Relaxed structures from a DFT study of these cases:
- a Si vacancy with added 3 H near the interface of SiO2 on the polar faces of 4H-SiC
- a Si vacancy near the interface of SiO2 on the polar faces of 4H-SiC

They can include metastable forms and reference structures, such as a clean host or a free molecule. Learned potentials proposed many of the starting structures, and made any amorphous part.

A periodic cell (C91H11O63Si119, charge +1), relaxed in r2SCAN:
284
Lattice="11.0972 0 0 -0.4268 11.089 0 -0.8096 0.6209 25.9901" pbc="T T T"
C 4.058 4.633 0.489
C 4.926 1.632 0.631
C 3.169 7.623 0.612
C 10.847 0.108 0.745
C 7.957 1.037 0.717
C 1.881 2.38 0.74
C 0.967 5.297 0.707
C 6.156 6.86 0.684
C 8.274 9.022 0.687
C 2.314 10.557 0.739
C 10.008 3.047 0.767
C 7.029 3.885 0.76
C 9.181 6.061 0.797
C 0.181 8.285 0.785
C 5.299 9.813 0.766
Si 2.751 5.851 1.149
Si 3.621 2.897 1.213
Si 7.029 10.318 1.248
Si 6.59 2.171 1.326
Si 5.734 5.127 1.274
Si 7.849 7.32 1.335
Si 4.875 8.082 1.312
Si 1.893 8.816 1.321
Si 4.028 11.04 1.341
Si 1.454 0.658 1.356
Si 0.599 3.575 1.362
Si 8.733 4.311 1.371
Si -0.229 6.584 1.416
Si 9.979 9.496 1.356
Si 9.629 1.361 1.474
C 3.616 2.894 3.143
C 2.747 5.839 3.109
C 1.464 0.666 3.24
C 6.592 2.147 3.217
C 0.615 3.605 3.244
C 8.733 4.351 3.246
C 5.726 5.107 3.179
C 7.873 7.314 3.221
C 4.876 8.068 3.2
C 1.902 8.803 3.215
C 9.997 9.517 3.241
C 7.031 10.307 3.176
C 4.032 11.032 3.224
C 9.598 1.384 3.313
C -0.224 6.568 3.271
Si 6.168 0.426 3.84
Si 3.18 1.176 3.834
Si 5.306 3.381 3.82
Si 2.337 4.12 3.797
Si 7.436 5.589 3.836
Si 4.447 6.337 3.803
Si 1.494 7.069 3.829
Si 6.586 8.568 3.819
Si 3.605 9.303 3.843
Si 0.206 1.892 3.9
Si 8.295 2.628 3.872
Si 10.441 4.84 3.872
Si 9.579 7.802 3.869
Si 0.615 10.025 3.857
Si 8.723 10.748 3.878
C 6.169 0.413 5.737
C 3.179 1.17 5.74
C 5.311 3.372 5.724
C 2.34 4.118 5.713
C 7.442 5.59 5.731
C 4.454 6.338 5.714
C 1.492 7.071 5.73
C 6.588 8.56 5.729
C 3.607 9.3 5.744
C 0.198 1.894 5.78
C 8.296 2.628 5.758
C 10.442 4.846 5.756
C 9.585 7.805 5.755
C 0.617 10.031 5.756
C 8.725 10.752 5.764
Si 5.73 5.098 6.338
Si 2.761 5.833 6.35
Si 7.867 7.321 6.344
Si 1.479 0.668 6.387
Si 9.578 1.393 6.374
Si 6.585 2.132 6.363
Si 3.611 2.888 6.367
Si 0.638 3.624 6.364
Si 8.727 4.357 6.36
Si -0.217 6.575 6.354
Si 4.879 8.061 6.358
Si 1.904 8.8 6.358
Si 10.009 9.529 6.384
Si 7.017 10.276 6.377
Si 4.033 11.028 6.367
C 0.643 3.626 8.249
C 8.733 4.357 8.245
C 5.729 5.096 8.22
C 2.757 5.826 8.248
C -0.211 6.583 8.238
C 7.867 7.33 8.22
C 1.895 8.812 8.25
C 1.478 0.671 8.283
C 9.578 1.392 8.252
C 6.583 2.121 8.253
C 3.612 2.885 8.274
C 4.89 8.064 8.287
C 10.007 9.536 8.276
C 7.02 10.281 8.269
C 4.029 11.03 8.263
Si 10.041 3.106 8.847
Si 6.996 3.849 8.833
Si 9.165 6.112 8.825
Si 7.878 0.915 8.914
Si 4.882 1.656 8.931
Si 1.91 2.402 8.917
Si 4.038 4.604 8.9
Si 1.052 5.342 8.895
Si 6.178 6.802 8.863
Si 3.156 7.553 8.865
Si 0.198 8.301 8.887
Si 8.292 9.041 8.897
Si 5.309 9.811 8.897
Si 2.333 10.53 8.904
Si -0.664 11.268 8.903
C 10.055 3.099 10.712
C 6.996 3.825 10.689
C 9.17 6.122 10.68
C 6.246 6.724 10.733
C 2.912 7.497 10.719
C 7.888 0.918 10.832
C 1.909 2.414 10.829
C 4.044 4.615 10.817
C 1.041 5.338 10.812
C 0.199 8.294 10.785
C 8.299 9.04 10.799
C 5.323 9.909 10.778
C 2.33 10.543 10.802
C -0.666 11.282 10.799
C 4.877 1.674 10.869
Si 8.735 4.355 11.113
H 5.446 7.364 11.098
H 5.019 8.917 11.095
Si 1.47 0.689 11.419
Si 5.787 5.055 11.406
Si -0.251 6.563 11.413
Si 7.891 7.302 11.417
Si 10.011 9.566 11.413
Si 9.588 1.433 11.464
Si 6.611 2.156 11.46
Si 3.598 2.91 11.508
Si 0.606 3.612 11.469
Si 2.773 5.818 11.49
Si 1.904 8.856 11.469
Si 7.03 10.287 11.467
Si 4.015 11.039 11.497
H 4.923 8.171 12.605
C 8.74 4.346 12.838
C 1.477 0.686 13.276
C 5.815 5.087 13.291
C -0.28 6.541 13.31
C 7.897 7.281 13.32
C 1.887 8.81 13.332
C 10.019 9.566 13.274
C 9.588 1.46 13.441
C 6.623 2.178 13.393
C 0.568 3.632 13.419
C 2.79 5.867 13.378
C 7.022 10.278 13.359
C 4.017 10.99 13.421
C 3.583 2.93 13.47
C 4.917 8.077 13.693
Si 7.639 5.442 13.825
Si 8.357 2.885 13.899
Si 10.197 4.798 13.869
Si 1.424 7.079 13.92
Si 9.604 7.825 13.873
Si 0.612 10.062 13.911
Si 6.168 0.436 13.992
Si 3.161 1.16 13.981
Si 0.228 1.882 14.014
Si 5.35 3.41 13.983
Si 4.556 6.286 13.998
Si 8.735 10.789 13.955
Si 2.247 4.198 14.065
Si 6.689 8.543 14.069
Si 3.535 9.255 14.151
C 8.724 4.409 15.166
H 1.273 7.142 15.368
O 9.589 7.97 15.502
O 6.051 0.436 15.605
O 2.955 1.036 15.61
O 5.514 3.586 15.616
O 4.77 6.099 15.615
O 0.651 10.232 15.552
O 8.775 10.542 15.586
O 0.438 1.677 15.672
O 1.993 4.485 15.675
O 7.057 8.582 15.681
O 3.229 9.015 15.752
Si 8.559 9.036 16.186
Si 1.532 0.555 16.252
H 8.706 4.448 16.253
Si 5.176 4.851 16.575
H 10.401 1.784 17.113
Si 2.392 5.113 17.131
O 2.444 6.731 17.127
Si 6.216 0.764 17.17
Si 3.043 8.244 17.186
O 7.451 1.794 17.319
O 3.86 4.512 17.447
O 6.269 5.23 17.692
O 8.828 8.986 17.75
O 4.885 1.487 17.763
O 4.53 8.186 17.802
O 1.24 11.49 17.846
O 6.065 10.421 17.888
O 10.014 1.535 17.963
O 2.042 9.061 18.156
O 1.479 4.554 18.341
Si 8.605 2.163 18.395
O 8.726 3.785 18.524
Si 5.575 9.072 18.649
O 8.953 6.494 18.71
Si 8.406 8.002 18.964
O 6.793 8.081 19.024
Si 1.458 10.325 18.987
Si 4.548 2.213 19.181
O 2.98 2.582 19.313
Si 5.884 5.029 19.298
O 5.47 3.483 19.484
Si 8.709 5.087 19.493
Si 1.868 3.686 19.674
H 4.841 5.946 19.748
O 0.031 10.059 19.678
O 8.15 1.457 19.78
O 4.845 9.536 20
O 0.516 2.981 20.221
O 7.239 5.234 20.159
O 2.493 10.663 20.206
O 4.971 1.139 20.301
O 9.034 8.594 20.316
O 9.815 4.883 20.645
Si 4.051 10.747 20.692
Si 10.071 9.713 20.849
O 2.421 4.654 20.881
Si 8.649 1.183 21.288
Si -0.526 3.609 21.308
O 9.23 11.002 21.343
O 9.494 2.498 21.736
O 1.044 6.712 21.748
O -0.233 9.047 22.095
O 7.331 0.946 22.216
Si 1.64 5.26 22.174
O 4.514 10.653 22.242
O 0.4 4.231 22.508
Si 0.188 7.648 22.755
Si 5.614 11.522 23.072
O 9.956 6.804 23.192
O 2.526 5.529 23.504
O 5.213 1.569 23.835
O 1.134 7.915 24.05
O 8.824 4.462 24.086
O 4.096 3.701 24.208
O 9.764 2.031 24.305
O 5.083 5.986 24.3
O 3.935 8.178 24.256
O 6.678 8.243 24.264
O 2.388 10.115 24.32
O 8.707 10.37 24.32
O 6.159 10.655 24.311
O -0.005 11.232 24.317
O 2.61 1.586 24.353
Si 9.583 5.878 24.453
Si 3.676 5.18 24.59
Si 4.062 2.207 24.736
Si 5.321 7.511 24.802
Si 2.44 8.559 24.75
Si 7.315 9.667 24.821
Si 1.495 11.316 24.883
Si 9.629 11.623 24.867
Si 8.793 3.121 25.026
O 7.442 2.138 25.311
O -0.101 5.664 25.272
O 8.545 6.765 25.344
H 0.99 3.012 25.634
H 6.251 4.495 25.655
H -0.648 8.859 25.679
H 4.457 10.444 25.663

A periodic cell (C91H11O63Si119, charge +1), relaxed in r2SCAN:
284
Lattice="11.0972 0 0 -0.4268 11.089 0 -0.8096 0.6209 25.9901" pbc="T T T"
C 4.06 4.635 0.492
C 4.93 1.634 0.633
C 3.172 7.626 0.614
C 10.85 0.111 0.746
C 7.961 1.042 0.716
C 1.884 2.383 0.742
C 0.968 5.299 0.706
C 6.159 6.862 0.687
C 8.277 9.027 0.688
C 2.317 10.561 0.742
C 10.011 3.05 0.768
C 7.03 3.888 0.762
C 9.185 6.063 0.794
C 0.185 8.289 0.787
C 5.303 9.816 0.768
Si 3.624 2.9 1.217
Si 2.755 5.857 1.155
Si 6.591 2.175 1.331
Si 5.735 5.131 1.28
Si 7.851 7.326 1.339
Si 4.877 8.086 1.319
Si 1.897 8.821 1.327
Si 7.031 10.321 1.253
Si 4.031 11.043 1.346
Si 1.457 0.662 1.361
Si 0.601 3.577 1.367
Si 8.735 4.314 1.374
Si -0.225 6.591 1.421
Si 9.981 9.501 1.361
Si 9.632 1.364 1.478
C 3.619 2.897 3.147
C 2.75 5.843 3.112
C 1.468 0.669 3.243
C 6.595 2.149 3.219
C 0.618 3.609 3.246
C 8.736 4.355 3.248
C 5.728 5.11 3.183
C 7.877 7.318 3.222
C 4.879 8.071 3.205
C 1.906 8.806 3.218
C 10.001 9.521 3.243
C 7.035 10.31 3.177
C 4.034 11.035 3.227
C 9.602 1.388 3.315
C -0.221 6.571 3.272
Si 6.169 0.429 3.848
Si 3.183 1.179 3.841
Si 5.308 3.386 3.828
Si 2.339 4.125 3.806
Si 7.437 5.594 3.843
Si 4.449 6.342 3.813
Si 1.498 7.074 3.838
Si 6.589 8.572 3.827
Si 0.209 1.896 3.906
Si 8.297 2.632 3.877
Si 10.444 4.844 3.878
Si 9.582 7.807 3.876
Si 3.607 9.307 3.855
Si 0.618 10.029 3.865
Si 8.725 10.752 3.884
C 6.17 0.416 5.741
C 3.183 1.173 5.745
C 5.313 3.377 5.729
C 2.343 4.123 5.718
C 7.444 5.595 5.734
C 4.455 6.343 5.721
C 1.494 7.074 5.733
C 6.59 8.564 5.729
C 0.201 1.898 5.782
C 8.297 2.631 5.759
C 10.444 4.85 5.758
C 9.588 7.808 5.757
C 3.609 9.303 5.753
C 0.62 10.032 5.759
C 8.726 10.756 5.765
Si 1.483 0.669 6.394
Si 9.581 1.395 6.378
Si 6.588 2.134 6.37
Si 3.614 2.891 6.376
Si 0.641 3.627 6.372
Si 8.73 4.36 6.366
Si 5.732 5.105 6.35
Si 2.762 5.84 6.369
Si -0.212 6.578 6.364
Si 7.871 7.326 6.354
Si 4.887 8.065 6.377
Si 1.905 8.8 6.377
Si 10.012 9.533 6.391
Si 7.019 10.278 6.386
Si 4.036 11.028 6.38
C 8.733 4.36 8.245
C 5.73 5.107 8.23
C -0.209 6.585 8.241
C 7.87 7.334 8.227
C 1.479 0.675 8.285
C 9.578 1.395 8.252
C 6.583 2.126 8.254
C 3.613 2.892 8.277
C 0.644 3.63 8.251
C 2.756 5.84 8.261
C 4.887 8.066 8.29
C 1.9 8.804 8.261
C 10.007 9.541 8.276
C 7.018 10.285 8.274
C 4.033 11.029 8.272
Si 6.997 3.853 8.837
Si 9.17 6.116 8.829
Si 7.88 0.917 8.917
Si 4.883 1.657 8.937
Si 1.912 2.403 8.923
Si 10.042 3.108 8.852
Si 4.037 4.614 8.914
Si 1.056 5.344 8.909
Si 6.179 6.82 8.881
Si 3.17 7.565 8.899
Si 0.196 8.306 8.899
Si 8.294 9.047 8.906
Si 5.312 9.801 8.916
Si 2.334 10.524 8.912
Si -0.661 11.269 8.908
C 10.054 3.098 10.715
C 6.996 3.828 10.688
C 9.183 6.119 10.679
C 7.896 0.931 10.831
C 1.908 2.417 10.829
C 4.042 4.623 10.823
C 1.046 5.332 10.82
C 6.279 6.724 10.753
C 3.045 7.535 10.775
C 0.169 8.308 10.792
C 8.286 9.048 10.804
C 5.341 9.928 10.798
C 2.325 10.531 10.804
C -0.668 11.282 10.8
C 4.874 1.677 10.868
Si 8.733 4.36 11.112
H 5.57 7.389 11.236
H 3.995 7.821 11.205
H 5.134 8.959 11.233
Si 1.47 0.685 11.418
Si 5.786 5.06 11.405
Si -0.25 6.565 11.406
Si 7.916 7.297 11.413
Si 1.859 8.815 11.429
Si 10 9.554 11.405
Si 9.591 1.439 11.464
Si 6.61 2.16 11.457
Si 3.598 2.92 11.506
Si 0.598 3.625 11.466
Si 2.745 5.832 11.464
Si 7.039 10.304 11.467
Si 4.01 11.038 11.493
C 8.74 4.348 12.837
C 1.476 0.69 13.274
C 5.819 5.087 13.286
C -0.28 6.541 13.307
C 7.904 7.282 13.316
C 1.877 8.808 13.305
C 10.016 9.571 13.271
C 9.587 1.464 13.44
C 6.623 2.181 13.386
C 0.566 3.635 13.417
C 2.787 5.869 13.366
C 7.025 10.285 13.362
C 4.015 10.998 13.413
C 3.581 2.934 13.468
Si 7.639 5.447 13.826
C 4.933 8.073 13.811
Si 8.356 2.888 13.899
Si 10.197 4.803 13.869
Si 1.428 7.082 13.915
Si 9.612 7.831 13.873
Si 0.616 10.059 13.901
Si 6.168 0.436 13.988
Si 3.16 1.164 13.978
Si 0.229 1.885 14.013
Si 5.347 3.409 13.98
Si 4.547 6.283 13.982
Si 8.741 10.792 13.957
Si 2.246 4.206 14.06
Si 6.698 8.548 14.068
Si 3.531 9.257 14.086
C 8.721 4.413 15.166
H 1.271 7.145 15.363
O 9.612 7.977 15.503
O 0.664 10.23 15.544
O 6.048 0.451 15.601
O 2.957 1.041 15.608
O 5.523 3.57 15.614
O 4.748 6.066 15.604
O 8.791 10.553 15.589
O 0.437 1.675 15.671
O 1.99 4.485 15.673
O 7.086 8.588 15.681
O 3.239 8.995 15.704
Si 1.535 0.555 16.245
Si 8.583 9.045 16.186
H 8.703 4.451 16.253
Si 5.176 4.833 16.569
H 10.407 1.778 17.112
Si 2.398 5.111 17.125
O 2.46 6.728 17.125
Si 6.221 0.774 17.165
Si 3.059 8.241 17.154
O 7.455 1.805 17.315
O 3.861 4.495 17.444
O 6.268 5.223 17.684
O 4.89 1.491 17.767
O 4.546 8.199 17.77
O 8.851 8.993 17.75
O 1.238 11.492 17.841
O 6.081 10.432 17.88
O 10.019 1.538 17.965
O 2.061 9.071 18.119
O 1.485 4.559 18.341
Si 8.609 2.168 18.392
O 8.732 3.789 18.524
Si 5.587 9.078 18.628
O 8.962 6.497 18.708
Si 8.416 8.006 18.957
O 6.803 8.085 19.006
Si 1.468 10.319 18.969
Si 4.549 2.215 19.183
O 2.981 2.581 19.317
Si 5.884 5.032 19.291
O 5.47 3.486 19.49
Si 8.711 5.092 19.491
Si 1.871 3.689 19.672
H 4.842 5.951 19.736
O 0.046 10.039 19.667
O 8.152 1.463 19.778
O 4.856 9.536 19.981
O 0.516 2.988 20.22
O 7.239 5.242 20.151
O 2.502 10.653 20.191
O 4.972 1.14 20.304
O 9.037 8.595 20.316
O 9.811 4.886 20.65
Si 4.059 10.742 20.679
Si 10.08 9.711 20.839
O 2.423 4.654 20.884
Si 8.656 1.183 21.282
Si -0.526 3.613 21.306
O 9.244 11.007 21.33
O 9.497 2.498 21.738
O 1.051 6.714 21.751
O -0.228 9.05 22.092
O 7.339 0.939 22.213
Si 1.643 5.26 22.174
O 4.522 10.643 22.231
O 0.4 4.235 22.509
Si 0.193 7.652 22.753
Si 5.617 11.516 23.063
O 9.962 6.809 23.193
O 2.528 5.524 23.508
O 5.212 1.561 23.828
O 8.827 4.465 24.089
O 1.138 7.92 24.05
O 4.109 3.703 24.213
O 9.765 2.033 24.307
O 5.085 5.989 24.303
O 3.939 8.182 24.259
O 6.684 8.242 24.269
O 2.394 10.12 24.323
O 8.711 10.372 24.322
O 6.16 10.654 24.308
O -0.001 11.235 24.319
O 2.612 1.591 24.357
Si 9.588 5.881 24.45
Si 3.68 5.18 24.591
Si 4.069 2.206 24.735
Si 5.324 7.513 24.804
Si 2.443 8.563 24.751
Si 7.318 9.67 24.821
Si 1.499 11.32 24.885
Si 9.633 11.624 24.868
Si 8.796 3.123 25.027
O 7.442 2.141 25.313
O -0.098 5.673 25.275
O 8.554 6.769 25.346
H 0.993 3.016 25.636
H 6.252 4.497 25.657
H -0.642 8.862 25.682
H 4.461 10.446 25.665

A periodic cell (C91H11O63Si119, charge +2, net moment 1 μB), relaxed in r2SCAN:
284
Lattice="11.0972 0 0 -0.4268 11.089 0 -0.8096 0.6209 25.9901" pbc="T T T"
C 4.058 4.635 0.489
C 4.928 1.634 0.631
C 3.174 7.627 0.609
C 10.852 0.11 0.741
C 7.963 1.042 0.707
C 1.884 2.384 0.738
C 0.962 5.292 0.692
C 6.164 6.861 0.682
C 8.281 9.027 0.683
C 2.318 10.562 0.737
C 10.01 3.046 0.761
C 7.028 3.886 0.757
C 9.192 6.055 0.777
C 0.19 8.29 0.781
C 5.304 9.816 0.763
Si 3.623 2.902 1.216
Si 2.758 5.864 1.154
Si 7.029 10.323 1.249
Si 6.586 2.174 1.328
Si 5.733 5.132 1.278
Si 7.849 7.336 1.339
Si 4.878 8.089 1.316
Si 1.902 8.827 1.325
Si 4.03 11.045 1.343
Si 1.458 0.662 1.358
Si 0.595 3.573 1.367
Si 8.732 4.309 1.37
Si -0.223 6.604 1.425
Si 9.982 9.506 1.359
Si 9.632 1.363 1.476
C 3.62 2.897 3.145
C 2.749 5.842 3.109
C 1.47 0.669 3.24
C 6.597 2.147 3.215
C 0.618 3.608 3.244
C 8.736 4.355 3.242
C 5.729 5.109 3.179
C 7.881 7.316 3.217
C 4.881 8.07 3.201
C 1.908 8.806 3.215
C 10.004 9.521 3.24
C 7.037 10.309 3.173
C 4.036 11.033 3.225
C 9.603 1.387 3.312
C -0.22 6.57 3.268
Si 6.169 0.428 3.847
Si 3.184 1.179 3.841
Si 5.308 3.385 3.826
Si 2.34 4.125 3.805
Si 7.437 5.592 3.841
Si 4.449 6.343 3.812
Si 1.501 7.077 3.839
Si 6.589 8.573 3.826
Si 0.21 1.895 3.905
Si 8.297 2.631 3.875
Si 10.444 4.843 3.877
Si 9.583 7.81 3.877
Si 3.609 9.308 3.855
Si 0.62 10.031 3.865
Si 8.726 10.752 3.883
C 6.173 0.414 5.739
C 3.185 1.171 5.744
C 5.315 3.375 5.726
C 2.344 4.122 5.716
C 7.446 5.593 5.731
C 4.457 6.342 5.718
C 1.496 7.073 5.732
C 6.592 8.562 5.726
C 0.203 1.896 5.78
C 8.299 2.63 5.757
C 10.445 4.849 5.755
C 9.59 7.807 5.755
C 3.611 9.301 5.751
C 0.623 10.031 5.758
C 8.727 10.754 5.763
Si 5.734 5.102 6.348
Si 1.485 0.667 6.394
Si 9.583 1.394 6.378
Si 6.589 2.132 6.369
Si 3.615 2.889 6.375
Si 0.642 3.626 6.371
Si 8.732 4.358 6.365
Si 2.764 5.838 6.369
Si -0.211 6.576 6.364
Si 7.874 7.324 6.353
Si 4.888 8.063 6.377
Si 1.907 8.799 6.378
Si 10.015 9.531 6.391
Si 7.021 10.276 6.386
Si 4.039 11.026 6.38
C 8.734 4.358 8.243
C 5.731 5.104 8.226
C -0.208 6.583 8.24
C 7.872 7.332 8.223
C 1.481 0.673 8.284
C 9.58 1.393 8.252
C 6.584 2.123 8.253
C 3.614 2.89 8.275
C 0.646 3.628 8.251
C 2.758 5.839 8.261
C 4.89 8.063 8.29
C 1.901 8.803 8.262
C 10.009 9.539 8.275
C 7.019 10.282 8.273
C 4.034 11.027 8.273
Si 6.998 3.85 8.838
Si 9.172 6.114 8.829
Si 7.882 0.914 8.919
Si 4.884 1.654 8.939
Si 1.915 2.401 8.924
Si 10.044 3.106 8.854
Si 4.04 4.611 8.915
Si 1.058 5.343 8.91
Si 6.183 6.815 8.877
Si 3.174 7.562 8.903
Si 0.198 8.303 8.902
Si 8.296 9.044 8.906
Si 5.315 9.797 8.919
Si 2.336 10.522 8.915
Si -0.659 11.266 8.909
C 10.057 3.095 10.716
C 6.996 3.826 10.688
C 9.184 6.118 10.678
C 6.279 6.724 10.748
C 7.897 0.93 10.83
C 1.91 2.415 10.829
C 4.043 4.622 10.822
C 1.046 5.33 10.819
C 3.045 7.534 10.78
C 0.17 8.305 10.792
C 8.287 9.046 10.802
C 5.34 9.927 10.802
C 2.327 10.528 10.804
C -0.667 11.28 10.799
C 4.875 1.675 10.869
Si 8.731 4.361 11.114
H 5.558 7.397 11.194
H 3.988 7.83 11.221
H 5.119 8.963 11.245
Si 1.469 0.686 11.422
Si 5.786 5.061 11.406
Si -0.251 6.563 11.411
Si 7.913 7.296 11.416
Si 1.857 8.816 11.437
Si 9.999 9.553 11.409
Si 9.591 1.437 11.47
Si 6.611 2.16 11.463
Si 3.598 2.92 11.512
Si 0.599 3.625 11.471
Si 2.742 5.83 11.468
Si 7.039 10.305 11.47
Si 4.008 11.038 11.5
C 8.748 4.339 12.838
C 1.479 0.687 13.274
C 5.824 5.081 13.286
C -0.275 6.538 13.31
C 7.911 7.277 13.317
C 1.881 8.805 13.31
C 10.019 9.566 13.273
C 9.592 1.46 13.44
C 6.626 2.176 13.39
C 0.571 3.631 13.417
C 2.789 5.864 13.366
C 7.03 10.283 13.359
C 4.016 10.993 13.416
C 3.585 2.931 13.469
Si 7.641 5.444 13.831
C 4.931 8.076 13.8
Si 8.357 2.886 13.906
Si 10.198 4.801 13.875
Si 1.428 7.081 13.922
Si 9.612 7.826 13.88
Si 0.614 10.059 13.908
Si 6.167 0.434 13.996
Si 3.16 1.164 13.984
Si 0.23 1.885 14.02
Si 5.351 3.409 13.987
Si 4.548 6.274 13.978
Si 8.741 10.79 13.962
Si 2.247 4.205 14.068
Si 6.706 8.547 14.064
Si 3.524 9.26 14.116
C 8.722 4.412 15.168
H 1.273 7.142 15.368
O 9.607 7.975 15.507
O 0.656 10.233 15.547
O 6.048 0.443 15.604
O 2.956 1.04 15.61
O 5.522 3.581 15.616
O 4.761 6.083 15.597
O 8.788 10.55 15.591
O 0.44 1.678 15.672
O 1.986 4.488 15.675
O 7.08 8.587 15.676
O 3.225 9.007 15.722
Si 8.576 9.043 16.192
Si 1.534 0.555 16.253
H 8.702 4.451 16.254
Si 5.176 4.848 16.572
H 10.41 1.788 17.126
Si 2.393 5.116 17.131
O 2.452 6.733 17.122
Si 6.221 0.77 17.171
Si 3.05 8.246 17.169
O 7.456 1.801 17.312
O 3.859 4.506 17.44
O 6.267 5.235 17.686
O 4.89 1.488 17.766
O 4.54 8.197 17.776
O 8.841 8.993 17.755
O 1.238 11.495 17.846
O 6.079 10.427 17.883
O 10.016 1.537 17.972
O 2.053 9.071 18.137
O 1.482 4.56 18.344
Si 8.606 2.17 18.393
O 8.73 3.792 18.518
Si 5.581 9.076 18.636
O 8.959 6.5 18.708
Si 8.41 8.006 18.964
O 6.796 8.083 19.015
Si 1.462 10.324 18.979
Si 4.55 2.217 19.182
O 2.982 2.583 19.314
Si 5.885 5.035 19.294
O 5.471 3.488 19.483
Si 8.71 5.093 19.489
Si 1.871 3.687 19.673
H 4.841 5.952 19.742
O 0.036 10.05 19.67
O 8.144 1.47 19.78
O 4.846 9.538 19.985
O 0.518 2.985 20.225
O 7.24 5.241 20.154
O 2.494 10.661 20.201
O 4.971 1.143 20.306
O 9.032 8.597 20.321
O 9.813 4.887 20.645
Si 4.053 10.747 20.68
Si 10.072 9.718 20.839
O 2.423 4.652 20.886
Si 8.651 1.189 21.281
Si -0.528 3.614 21.304
O 9.236 11.011 21.336
O 9.493 2.504 21.741
O 1.053 6.719 21.748
O -0.231 9.059 22.093
O 7.337 0.946 22.22
Si 1.639 5.262 22.17
O 4.516 10.646 22.234
O 0.393 4.243 22.512
Si 0.195 7.66 22.742
Si 5.615 11.516 23.059
O 9.96 6.814 23.184
O 2.52 5.527 23.51
O 5.215 1.557 23.839
O 1.135 7.925 24.048
O 8.822 4.466 24.087
O 4.111 3.704 24.212
O 9.765 2.031 24.304
O 5.086 5.987 24.303
O 3.943 8.184 24.256
O 6.695 8.233 24.272
O 2.401 10.123 24.322
O 8.714 10.368 24.32
O 6.158 10.646 24.304
O 0.001 11.231 24.316
O 2.608 1.597 24.356
Si 9.586 5.88 24.429
Si 3.678 5.181 24.582
Si 4.067 2.207 24.729
Si 2.445 8.565 24.74
Si 5.326 7.512 24.795
Si 7.319 9.669 24.811
Si 1.501 11.322 24.877
Si 9.635 11.621 24.859
Si 8.795 3.119 25.018
O 7.441 2.137 25.311
O -0.106 5.696 25.276
O 8.564 6.77 25.348
H 0.993 3.018 25.632
H 6.25 4.493 25.652
H -0.638 8.862 25.676
H 4.463 10.446 25.66
